Relaxed structures from a DFT study of interstitial H near the interface of SiO2 on Si(001) (model 3)

They can include metastable forms and reference structures, such as a clean host or a free molecule. Learned potentials proposed many of the starting structures, and made any amorphous part.

A periodic cell (H7O69Si133, charge -1), relaxed in r2SCAN:
209
Lattice="10.8886 0 0 0 10.8886 0 0.5359 0.1607 30.0152" pbc="T T T"
O 8.332 2.716 0.242
O 2.819 8.201 0.151
Si 4.407 4.125 0.632
Si 1.661 7.113 0.604
Si 3.935 9.326 0.629
Si 1.29 1.311 0.719
Si 9.147 9.12 0.735
Si 7.254 1.581 0.773
Si 9.444 3.791 0.823
Si 7.461 7.394 0.762
Si 2.823 5.42 1.847
Si 5.585 8.219 1.941
Si 2.831 0.044 1.968
Si 8.333 5.532 1.96
Si 0.097 8.221 1.964
Si 5.684 2.788 2.055
Si 8.305 10.857 2.094
Si 0.051 2.639 2.178
Si 4.237 1.393 3.324
Si 1.5 4.097 3.326
Si 4.231 6.768 3.26
Si 1.465 9.573 3.347
Si 6.998 4.172 3.397
Si 9.725 6.799 3.373
Si 6.851 9.572 3.408
Si 9.641 1.274 3.515
Si 2.863 8.156 4.636
Si 2.867 2.742 4.693
Si 0.172 5.441 4.738
Si 5.569 5.471 4.719
Si 8.29 8.171 4.69
Si 5.541 0.046 4.763
Si 8.303 2.742 4.759
Si 0.154 10.852 4.814
Si 1.516 1.375 6.091
Si 6.928 1.393 6.111
Si 4.224 4.094 6.076
Si 9.694 4.076 6.099
Si 1.533 6.817 6.069
Si 6.943 6.82 6.079
Si 4.188 9.517 6.063
Si 9.644 9.495 6.11
Si 8.308 5.438 7.43
Si 2.876 5.453 7.448
Si 0.142 8.143 7.44
Si 5.573 8.178 7.434
Si 2.85 10.88 7.441
Si 0.151 2.713 7.464
Si 5.574 2.744 7.458
Si 8.3 10.895 7.452
Si 4.213 1.363 8.787
Si 9.668 1.353 8.832
Si 1.521 4.072 8.805
Si 6.957 4.087 8.815
Si 4.236 6.812 8.823
Si 9.68 6.776 8.795
Si 1.487 9.518 8.805
Si 6.93 9.535 8.803
Si 8.304 8.142 10.126
Si 5.56 10.906 10.145
Si 2.881 2.715 10.171
Si 8.3 2.718 10.194
Si 5.609 5.446 10.179
Si 11.039 5.412 10.155
Si 2.855 8.173 10.176
Si 11.032 10.869 10.185
Si 1.535 1.34 11.532
Si 6.89 1.362 11.534
Si 4.255 4.073 11.537
Si 9.693 4.075 11.545
Si 1.515 6.758 11.515
Si 6.976 6.804 11.54
Si 9.647 9.48 11.5
Si 4.209 9.569 11.527
Si 10.994 8.079 12.84
Si 5.589 8.203 12.832
Si 8.226 10.816 12.812
Si 11.067 2.692 12.87
Si 2.918 5.44 12.895
Si 8.342 5.44 12.919
Si 5.564 2.725 12.96
Si 2.877 10.905 12.959
Si 9.614 1.281 14.072
Si 1.573 4.044 14.234
Si 4.286 6.868 14.223
Si 1.485 9.406 14.154
Si 6.977 4.095 14.284
Si 9.682 6.793 14.331
Si 6.903 9.501 14.272
Si 4.228 1.378 14.404
Si 10.894 10.697 15.381
Si 8.366 2.645 15.516
Si 11.123 5.398 15.593
Si 5.778 5.653 15.583
Si 2.879 8.184 15.59
Si 8.248 8.142 15.659
Si 5.607 10.871 15.71
Si 3.04 2.941 15.771
O 1.026 0.839 16.15
Si 10.089 3.653 16.745
Si 4.232 4.588 16.859
Si 1.818 6.555 16.922
Si 9.404 9.716 16.9
Si 7.291 1.122 16.956
Si 4.113 9.593 16.999
Si 0.779 2.007 17.244
O 2.302 2.59 17.249
Si 6.895 6.98 17.164
O 8.491 0.097 17.387
O 3.036 5.575 17.421
H 3.169 10.552 17.646
O 5.038 3.983 18.136
H 9.666 4.032 18.105
O 6.78 1.979 18.244
O 10.06 8.976 18.204
O 1.093 7.149 18.257
Si 5.619 8.501 18.413
O 11.134 1.291 18.589
Si 6.307 3.367 18.915
O 9.552 6.42 18.934
O 7.55 4.415 19
Si 10.616 7.651 18.959
O 6.649 9.502 19.015
Si 7.971 6.002 19.103
O 4.844 7.479 19.491
Si 10.793 1.252 20.16
O 5.771 3.066 20.397
O 9.195 1.159 20.487
O 10.983 8.113 20.47
O 7.714 6.359 20.69
O 0.578 10.779 20.736
O 0.533 2.598 20.782
O 3.157 3.106 20.967
O 4.452 0.86 21.113
Si 4.552 7.648 21.06
Si 4.589 2.455 21.298
O 3.03 7.158 21.363
Si 10.825 9.439 21.382
O 1.438 4.974 21.526
O 4.719 9.184 21.494
O 6.892 10.891 21.463
Si 8.462 0.227 21.612
Si 1.685 3.358 21.608
O 9.242 9.693 21.64
Si 5.344 10.615 21.858
O 5.527 6.749 22
Si 7.027 6.178 22.142
Si 2.311 6.083 22.316
O 7.016 4.62 22.629
O 5.08 2.756 22.82
O 0.697 9.216 22.786
O 8.716 0.962 23.041
O 1.565 2.776 23.112
O 3.463 5.267 23.119
O 7.767 7.016 23.332
H 5.211 10.768 23.31
O 1.416 6.793 23.454
Si 6.2 3.615 23.607
H 2.072 3.197 23.813
Si 0.681 8.128 23.967
O 10.069 7.735 24.347
O 7.166 2.593 24.411
Si 8.079 1.253 24.481
Si 3.931 5.182 24.65
O 5.402 4.522 24.697
Si 8.597 7.239 24.698
O 7.207 10.848 24.973
O 2.803 4.221 25.331
O 3.988 6.642 25.331
O 1.397 8.736 25.268
O 9.318 1.513 25.493
O 8.696 5.829 25.516
O 7.957 8.385 25.663
O 5.444 8.861 25.734
Si 6.896 9.579 25.933
H 2.872 10.685 25.919
O 0.766 2.726 26.162
Si 4.531 7.701 26.426
Si 2.17 9.512 26.449
Si 10.157 2.275 26.63
Si 2.051 3.595 26.612
O 9.36 3.644 26.999
Si 8.961 5.219 26.99
O 3.256 8.46 27.079
O 3.113 2.632 27.36
O 5.297 4.152 27.424
O 6.941 10.175 27.449
O 5.381 6.842 27.522
O 1.636 4.818 27.577
O 1.105 10.008 27.568
O 5.373 1.444 27.734
O 10.178 6.059 27.693
O 7.597 5.388 27.838
O 10.336 1.216 27.855
Si 4.574 2.821 28.018
Si 6.011 5.459 28.093
Si 6.155 0.235 28.496
Si 0.576 5.549 28.548
Si 11.014 10.807 28.57
O 9.915 9.77 29.175
O 1.371 6.744 29.291
H 7.707 7.317 29.344
O 5.096 10.202 29.307
O 7.21 0.943 29.487
O 4.437 3.107 29.608
O 10.915 4.458 29.599
H 2.364 2.41 29.748
O 5.75 5.376 29.7
O 0.929 0.389 29.888

A periodic cell (H7O69Si133, charge +1), relaxed in r2SCAN:
209
Lattice="10.8886 0 0 0 10.8886 0 0.5359 0.1607 30.0152" pbc="T T T"
O 2.795 8.191 0.142
O 8.302 2.698 0.239
Si 4.383 4.109 0.621
Si 1.642 7.098 0.597
Si 3.916 9.312 0.617
Si 1.268 1.285 0.713
Si 9.122 9.092 0.747
Si 7.233 1.554 0.764
Si 9.411 3.772 0.829
Si 7.435 7.372 0.77
Si 2.806 5.412 1.843
Si 5.56 8.21 1.939
Si 2.815 0.031 1.964
Si 5.657 2.765 2.043
Si 8.305 5.514 1.97
Si 0.077 8.201 1.965
Si 8.285 10.842 2.095
Si 10.919 2.623 2.172
Si 4.213 1.383 3.323
Si 1.476 4.088 3.319
Si 4.206 6.763 3.26
Si 1.442 9.563 3.343
Si 6.964 4.156 3.395
Si 9.701 6.785 3.376
Si 6.826 9.564 3.408
Si 9.617 1.267 3.515
Si 2.839 8.152 4.637
Si 2.844 2.737 4.688
Si 0.152 5.432 4.738
Si 5.543 5.466 4.72
Si 8.267 8.165 4.688
Si 5.519 0.041 4.764
Si 8.277 2.736 4.76
Si 0.132 10.845 4.813
Si 1.492 1.373 6.087
Si 6.9 1.39 6.116
Si 4.196 4.092 6.075
Si 9.669 4.074 6.1
Si 1.508 6.813 6.071
Si 6.918 6.821 6.08
Si 4.162 9.517 6.064
Si 9.618 9.493 6.109
Si 8.287 5.444 7.43
Si 11.006 8.144 7.441
Si 5.55 8.184 7.436
Si 2.826 10.885 7.442
Si 5.545 2.748 7.461
Si 11.02 2.712 7.464
Si 2.852 5.453 7.451
Si 8.276 10.895 7.454
Si 4.18 1.373 8.794
Si 9.645 1.357 8.829
Si 1.496 4.075 8.811
Si 6.933 4.095 8.811
Si 4.213 6.817 8.822
Si 9.654 6.785 8.802
Si 1.46 9.525 8.802
Si 6.901 9.546 8.812
Si 8.275 8.154 10.135
Si 2.851 2.723 10.191
Si 8.282 2.732 10.185
Si 11.014 5.418 10.157
Si 5.59 5.457 10.179
Si 2.832 8.182 10.168
Si 5.536 10.932 10.155
Si 11.005 10.874 10.186
Si 1.488 1.348 11.547
Si 6.873 1.4 11.539
Si 4.241 4.09 11.541
Si 9.663 4.084 11.549
Si 1.493 6.769 11.507
Si 9.613 9.499 11.509
Si 4.183 9.582 11.516
Si 6.955 6.809 11.552
Si 10.952 8.074 12.827
Si 5.564 8.222 12.824
Si 8.199 10.855 12.823
Si 11.015 2.705 12.892
Si 8.327 5.447 12.94
Si 2.898 5.454 12.886
Si 2.845 10.906 12.949
Si 5.577 2.782 12.984
Si 9.539 1.323 14.133
Si 1.425 9.409 14.125
Si 1.546 4.061 14.215
Si 4.262 6.895 14.211
Si 4.213 1.41 14.35
Si 6.888 9.519 14.262
Si 6.965 4.172 14.376
Si 9.676 6.783 14.35
Si 10.895 10.753 15.364
Si 2.792 8.151 15.547
Si 11.126 5.389 15.621
Si 8.278 8.2 15.649
Si 8.358 2.728 15.655
Si 3.055 2.972 15.692
Si 5.768 5.796 15.657
Si 5.556 10.891 15.674
O 1.111 0.895 16.01
Si 10.176 3.64 16.84
Si 4.242 4.593 16.809
Si 7.275 1.079 16.939
Si 3.962 9.637 16.89
Si 9.46 9.745 16.904
Si 1.831 6.518 16.952
Si 0.889 1.982 17.189
O 2.4 2.585 17.208
Si 6.908 7.166 17.268
O 3.07 5.556 17.475
O 8.398 10.902 17.469
H 3.077 10.585 17.623
O 5.1 3.779 17.972
H 9.884 4 18.241
O 10.052 8.974 18.222
O 1.119 7.153 18.276
Si 5.419 8.652 18.371
O 0.404 1.127 18.477
O 6.703 1.733 18.564
O 7.637 4.404 18.721
Si 6.359 3.44 18.881
O 9.568 6.435 18.956
Si 10.646 7.66 18.975
O 6.11 10.041 18.987
Si 7.999 5.997 19.089
O 4.91 7.778 19.648
Si 6.168 0.519 19.78
Si 11.126 1.266 20.073
O 4.811 1.144 20.372
O 5.933 3.444 20.415
O 9.58 1.417 20.541
O 0.966 2.632 20.465
O 11.017 8.137 20.477
O 7.673 6.172 20.679
O 0.805 10.775 20.715
O 7.228 0.479 20.951
O 3.377 3.236 21.054
Si 4.801 2.567 21.192
Si 4.588 7.772 21.234
O 1.528 5.043 21.423
O 3.065 7.261 21.432
Si 10.931 9.49 21.362
Si 8.723 0.472 21.535
Si 1.844 3.448 21.529
O 9.353 9.873 21.503
O 4.798 9.303 21.726
O 5.567 6.762 22.032
Si 7.037 6.111 22.182
Si 2.324 6.136 22.317
O 5.315 2.489 22.713
O 6.978 4.584 22.733
H 4.73 9.519 22.659
O 0.695 9.244 22.804
O 8.683 1.018 23.035
O 1.521 2.807 22.97
O 3.453 5.287 23.108
O 7.85 6.978 23.285
O 1.37 6.801 23.425
Si 6.204 3.491 23.652
H 1.833 3.231 23.778
Si 0.674 8.144 23.985
O 10.066 7.773 24.386
Si 8.068 1.196 24.516
O 7.187 2.556 24.52
O 5.245 4.287 24.673
Si 3.862 5.11 24.654
Si 8.608 7.21 24.704
O 7.166 10.774 24.885
O 1.444 8.741 25.25
O 2.653 4.223 25.278
O 4.028 6.554 25.342
O 9.313 1.391 25.522
O 8.7 5.791 25.494
O 7.906 8.334 25.645
O 5.4 8.821 25.688
Si 6.854 9.537 25.906
H 2.91 10.653 25.996
O 0.738 2.66 26.153
Si 4.529 7.648 26.431
Si 2.18 9.478 26.486
Si 10.136 2.209 26.647
Si 2.009 3.552 26.605
O 9.332 3.587 26.962
Si 8.961 5.171 26.975
O 3.244 8.385 27.083
O 3.13 2.614 27.283
O 5.294 4.153 27.409
O 6.901 10.17 27.399
O 5.414 6.835 27.525
O 1.623 4.75 27.604
O 1.088 9.958 27.578
O 5.372 1.444 27.731
O 10.187 6.01 27.653
O 7.606 5.356 27.826
O 10.329 1.177 27.884
Si 4.565 2.819 27.996
Si 6.023 5.441 28.099
Si 6.137 0.22 28.483
Si 0.563 5.517 28.551
Si 11 10.758 28.592
O 9.892 9.726 29.182
O 1.359 6.719 29.281
H 7.689 7.297 29.35
O 5.077 10.18 29.286
O 7.206 0.902 29.476
O 4.388 3.117 29.58
O 10.871 4.449 29.604
H 2.324 2.367 29.714
O 5.755 5.352 29.702
O 0.917 0.332 29.909

A periodic cell (H7O69Si133, net moment 1 μB), relaxed in r2SCAN:
209
Lattice="10.8886 0 0 0 10.8886 0 0.5359 0.1607 30.0152" pbc="T T T"
O 8.318 2.705 0.248
O 2.812 8.192 0.157
Si 4.399 4.101 0.634
Si 1.658 7.1 0.611
Si 3.93 9.315 0.631
Si 1.286 1.289 0.715
Si 9.14 9.1 0.749
Si 7.249 1.562 0.779
Si 9.432 3.775 0.833
Si 7.45 7.38 0.77
Si 2.819 5.407 1.849
Si 5.576 8.21 1.946
Si 2.828 0.036 1.972
Si 8.321 5.52 1.969
Si 0.09 8.207 1.973
Si 5.674 2.769 2.061
Si 8.3 10.844 2.102
Si 0.043 2.618 2.177
Si 4.225 1.385 3.333
Si 1.487 4.087 3.324
Si 4.22 6.762 3.263
Si 1.454 9.569 3.349
Si 6.981 4.165 3.401
Si 9.712 6.79 3.38
Si 6.839 9.566 3.413
Si 9.63 1.268 3.522
Si 2.85 8.153 4.637
Si 2.854 2.739 4.696
Si 0.161 5.433 4.739
Si 5.556 5.47 4.725
Si 8.277 8.167 4.694
Si 5.529 0.041 4.769
Si 8.29 2.739 4.761
Si 0.143 10.848 4.82
Si 1.501 1.377 6.095
Si 6.912 1.394 6.113
Si 4.207 4.096 6.079
Si 9.678 4.077 6.102
Si 1.517 6.816 6.068
Si 6.927 6.824 6.085
Si 4.171 9.517 6.065
Si 9.627 9.496 6.114
Si 8.294 5.443 7.431
Si 2.859 5.458 7.45
Si 11.015 8.145 7.439
Si 5.555 8.186 7.439
Si 2.835 10.884 7.443
Si 0.136 2.717 7.468
Si 5.558 2.749 7.458
Si 8.282 10.899 7.454
Si 4.195 1.373 8.787
Si 9.647 1.361 8.832
Si 1.501 4.082 8.809
Si 6.939 4.096 8.814
Si 4.216 6.82 8.825
Si 9.663 6.785 8.797
Si 1.467 9.525 8.803
Si 6.905 9.55 8.81
Si 8.28 8.153 10.12
Si 2.865 2.727 10.171
Si 8.283 2.732 10.193
Si 11.02 5.424 10.159
Si 5.59 5.455 10.177
Si 2.834 8.185 10.176
Si 5.54 10.931 10.158
Si 11.01 10.877 10.181
Si 1.508 1.355 11.521
Si 6.87 1.398 11.547
Si 4.238 4.088 11.539
Si 9.669 4.088 11.549
Si 1.494 6.773 11.517
Si 6.955 6.815 11.535
Si 9.615 9.495 11.494
Si 4.182 9.588 11.525
Si 10.951 8.087 12.829
Si 5.572 8.223 12.817
Si 8.207 10.844 12.812
Si 11.049 2.708 12.866
Si 2.899 5.45 12.892
Si 8.314 5.453 12.923
Si 5.556 2.773 12.988
Si 2.842 10.925 12.951
Si 9.588 1.313 14.075
Si 1.419 9.435 14.127
Si 1.554 4.056 14.231
Si 4.271 6.891 14.204
Si 6.961 4.158 14.347
Si 9.657 6.792 14.332
Si 6.878 9.527 14.258
Si 4.194 1.411 14.385
Si 10.876 10.751 15.39
Si 8.367 2.675 15.54
Si 2.802 8.173 15.518
Si 11.093 5.391 15.595
Si 5.756 5.76 15.65
Si 8.258 8.197 15.641
Si 5.572 10.902 15.681
Si 3.038 2.975 15.761
O 1.061 0.881 16.1
Si 10.103 3.645 16.787
Si 7.255 1.149 16.935
Si 4.209 4.632 16.867
Si 1.782 6.564 16.894
Si 3.988 9.626 16.888
Si 9.396 9.759 16.912
Si 0.815 2.006 17.241
Si 6.908 7.131 17.247
O 2.33 2.606 17.254
O 3.007 5.612 17.43
O 8.339 10.908 17.445
H 3.083 10.556 17.62
O 5.004 4.005 18.142
O 6.737 1.989 18.238
H 9.711 4.021 18.158
O 1.067 7.212 18.206
O 9.982 8.996 18.242
Si 5.371 8.53 18.372
O 11.182 1.214 18.553
Si 6.301 3.407 18.885
O 7.549 4.452 18.892
O 9.55 6.434 18.945
Si 10.608 7.674 18.956
Si 7.973 6.019 19.119
O 5.979 9.822 19.215
O 4.782 7.503 19.523
Si 10.904 1.229 20.141
O 5.836 3.143 20.395
O 9.315 1.175 20.508
O 11.029 8.109 20.456
O 4.651 0.808 20.721
O 0.659 2.592 20.689
O 7.698 6.312 20.707
Si 5.63 10.415 20.688
O 0.68 10.761 20.744
O 3.247 2.97 21.021
Si 4.556 7.672 21.125
Si 4.71 2.347 21.229
O 7.016 10.903 21.34
O 1.574 4.96 21.417
Si 10.912 9.425 21.391
O 3.034 7.251 21.468
O 4.87 9.224 21.495
Si 8.574 0.24 21.619
Si 1.772 3.342 21.58
O 9.327 9.695 21.628
O 5.526 6.724 21.997
Si 7.008 6.106 22.165
Si 2.329 6.072 22.32
O 6.953 4.547 22.62
O 5.208 2.498 22.766
O 0.763 9.167 22.795
O 8.725 0.93 23.064
O 1.519 2.819 23.084
O 3.479 5.251 23.112
O 7.762 6.917 23.348
H 6.568 9.098 23.278
O 1.354 6.702 23.436
Si 6.194 3.487 23.595
H 1.966 3.239 23.827
Si 0.671 8.065 23.968
O 10.035 7.735 24.301
O 7.216 2.568 24.442
Si 8.092 1.209 24.515
O 5.329 4.341 24.665
Si 3.92 5.118 24.652
Si 8.59 7.199 24.709
O 7.182 10.825 24.979
O 2.738 4.218 25.314
O 4.058 6.57 25.333
O 1.384 8.628 25.285
O 9.335 1.443 25.521
O 8.718 5.797 25.528
O 7.939 8.347 25.661
O 5.425 8.835 25.759
Si 6.882 9.546 25.94
H 2.859 10.59 25.901
O 0.766 2.689 26.173
Si 4.54 7.649 26.443
Si 2.156 9.43 26.456
Si 2.046 3.565 26.621
Si 10.163 2.232 26.653
O 9.359 3.602 27.003
Si 8.976 5.181 27.003
O 3.238 8.372 27.083
O 3.139 2.61 27.325
O 5.316 4.136 27.424
O 5.403 6.818 27.545
O 6.944 10.148 27.453
O 1.651 4.773 27.61
O 1.094 9.95 27.565
O 5.391 1.428 27.735
O 10.199 6.023 27.688
O 10.353 1.183 27.881
O 7.617 5.362 27.853
Si 4.588 2.803 28.011
Si 6.031 5.433 28.111
Si 6.159 0.212 28.5
Si 0.585 5.523 28.563
Si 11.022 10.762 28.581
O 9.912 9.74 29.187
O 1.374 6.726 29.298
O 5.089 10.185 29.304
H 7.698 7.307 29.352
O 7.212 0.914 29.497
O 4.425 3.094 29.599
O 10.906 4.444 29.616
H 2.345 2.389 29.735
O 5.765 5.345 29.715
O 0.955 0.336 29.891

A periodic cell (H7O69Si133, net moment 1 μB), relaxed in r2SCAN:
209
Lattice="10.8886 0 0 0 10.8886 0 0.5359 0.1607 30.0152" pbc="T T T"
O 2.797 8.185 0.151
O 8.303 2.692 0.252
Si 4.388 4.106 0.642
Si 1.645 7.092 0.618
Si 3.917 9.306 0.636
Si 1.274 1.284 0.734
Si 7.234 1.549 0.786
Si 9.412 3.765 0.849
Si 7.44 7.369 0.793
Si 9.126 9.09 0.771
Si 2.809 5.406 1.862
Si 2.817 0.025 1.983
Si 8.311 5.508 1.992
Si 0.08 8.196 1.986
Si 5.562 8.206 1.959
Si 5.66 2.762 2.064
Si 8.285 10.838 2.117
Si 10.917 2.614 2.191
Si 4.214 1.378 3.345
Si 1.478 4.081 3.338
Si 4.209 6.759 3.283
Si 6.967 4.153 3.419
Si 9.705 6.781 3.399
Si 1.445 9.558 3.366
Si 6.827 9.56 3.431
Si 9.616 1.262 3.54
Si 2.845 2.732 4.708
Si 5.546 5.464 4.741
Si 2.841 8.147 4.658
Si 8.269 8.161 4.707
Si 5.519 0.037 4.785
Si 8.278 2.732 4.782
Si 0.155 5.425 4.758
Si 0.133 10.839 4.833
Si 1.493 1.369 6.108
Si 6.901 1.387 6.137
Si 4.197 4.088 6.094
Si 9.672 4.069 6.122
Si 1.511 6.807 6.092
Si 6.921 6.819 6.103
Si 4.163 9.513 6.086
Si 9.619 9.487 6.13
Si 8.29 5.44 7.447
Si 5.545 2.745 7.476
Si 11.021 2.708 7.481
Si 2.855 5.448 7.467
Si 11.006 8.138 7.455
Si 5.551 8.182 7.454
Si 2.827 10.88 7.458
Si 8.277 10.89 7.47
Si 4.18 1.37 8.808
Si 9.645 1.353 8.846
Si 1.498 4.07 8.827
Si 6.935 4.091 8.826
Si 4.214 6.814 8.839
Si 9.656 6.782 8.821
Si 1.46 9.519 8.817
Si 6.903 9.543 8.832
Si 8.278 8.151 10.141
Si 2.853 2.718 10.197
Si 8.282 2.728 10.191
Si 11.017 5.413 10.163
Si 5.593 5.453 10.184
Si 2.831 8.178 10.173
Si 5.535 10.931 10.161
Si 11.003 10.866 10.191
Si 1.487 1.343 11.547
Si 6.87 1.401 11.547
Si 4.244 4.084 11.543
Si 1.496 6.762 11.514
Si 9.613 9.494 11.518
Si 4.178 9.583 11.518
Si 9.663 4.079 11.551
Si 6.958 6.806 11.557
Si 10.952 8.069 12.818
Si 5.561 8.221 12.809
Si 8.198 10.851 12.812
Si 11.013 2.701 12.88
Si 2.903 5.447 12.876
Si 8.329 5.442 12.93
Si 2.843 10.902 12.94
Si 5.574 2.78 12.978
Si 9.541 1.316 14.122
Si 1.425 9.403 14.116
Si 1.552 4.052 14.2
Si 4.262 6.895 14.2
Si 6.884 9.515 14.249
Si 4.206 1.411 14.339
Si 9.676 6.778 14.34
Si 6.966 4.168 14.366
Si 10.888 10.741 15.339
Si 2.794 8.147 15.528
Si 8.36 2.725 15.629
Si 11.13 5.385 15.597
Si 5.768 5.793 15.636
Si 8.273 8.193 15.628
Si 3.054 2.971 15.675
Si 5.551 10.888 15.652
O 1.103 0.879 16.004
Si 10.174 3.64 16.814
Si 4.241 4.594 16.788
Si 7.277 1.073 16.904
Si 1.831 6.514 16.927
Si 3.964 9.632 16.872
Si 9.452 9.738 16.877
Si 0.883 1.98 17.165
O 2.396 2.579 17.193
Si 6.904 7.161 17.252
O 3.069 5.555 17.463
O 8.393 10.897 17.454
H 3.082 10.576 17.615
O 5.096 3.784 17.964
H 9.882 3.998 18.218
O 10.045 8.973 18.207
O 1.116 7.147 18.257
Si 5.42 8.648 18.354
O 0.405 1.14 18.471
O 6.699 1.733 18.552
O 7.638 4.4 18.723
Si 6.357 3.438 18.864
Si 10.644 7.658 18.95
O 9.566 6.432 18.952
O 6.109 10.034 18.986
Si 7.996 5.997 19.073
O 4.911 7.782 19.645
Si 6.17 0.524 19.756
Si 11.123 1.268 20.062
O 4.811 1.141 20.362
O 5.93 3.445 20.403
O 9.578 1.418 20.538
O 0.96 2.628 20.482
O 11.019 8.134 20.456
O 7.676 6.172 20.673
O 0.799 10.774 20.705
O 7.221 0.485 20.941
O 3.377 3.23 21.059
Si 4.804 2.563 21.178
Si 4.593 7.77 21.228
Si 10.924 9.485 21.339
O 1.527 5.037 21.437
O 3.072 7.251 21.431
Si 8.716 0.466 21.52
Si 1.845 3.441 21.537
O 9.344 9.866 21.481
O 4.791 9.297 21.738
O 5.574 6.765 22.034
Si 7.044 6.11 22.172
Si 2.328 6.133 22.321
O 5.319 2.485 22.702
O 6.98 4.584 22.73
H 4.747 9.494 22.676
O 0.679 9.239 22.788
O 8.681 0.994 23.029
O 1.528 2.804 22.983
O 3.455 5.284 23.117
O 7.859 6.971 23.284
O 1.376 6.805 23.427
Si 6.207 3.486 23.641
H 1.843 3.231 23.788
Si 0.675 8.15 23.977
O 10.073 7.772 24.397
Si 8.073 1.19 24.51
O 7.193 2.55 24.506
O 5.248 4.274 24.671
Si 3.869 5.103 24.66
Si 8.612 7.207 24.706
O 7.168 10.773 24.897
O 1.452 8.763 25.231
O 2.659 4.222 25.291
O 4.043 6.547 25.347
O 9.321 1.394 25.512
O 8.707 5.791 25.501
O 7.906 8.332 25.644
O 5.401 8.821 25.704
Si 6.857 9.536 25.919
H 2.916 10.655 26.024
O 0.743 2.659 26.163
Si 4.531 7.642 26.441
Si 2.177 9.476 26.489
Si 10.139 2.205 26.648
Si 2.013 3.55 26.619
O 9.333 3.583 26.961
Si 8.965 5.168 26.982
O 3.234 8.372 27.079
O 3.135 2.611 27.295
O 5.297 4.149 27.416
O 6.904 10.168 27.411
O 5.412 6.83 27.536
O 1.623 4.747 27.616
O 1.074 9.944 27.574
O 5.374 1.437 27.743
O 10.191 6.004 27.662
O 7.606 5.354 27.827
O 10.324 1.166 27.879
Si 4.57 2.815 28.011
Si 6.025 5.436 28.113
Si 6.138 0.214 28.502
Si 0.564 5.511 28.57
Si 11.001 10.754 28.599
O 9.897 9.728 29.201
O 1.361 6.711 29.298
O 5.079 10.171 29.297
H 7.695 7.293 29.372
O 7.207 0.9 29.491
O 4.397 3.116 29.591
O 10.866 4.439 29.613
H 2.335 2.379 29.749
O 5.76 5.345 29.712
O 0.938 0.341 29.895
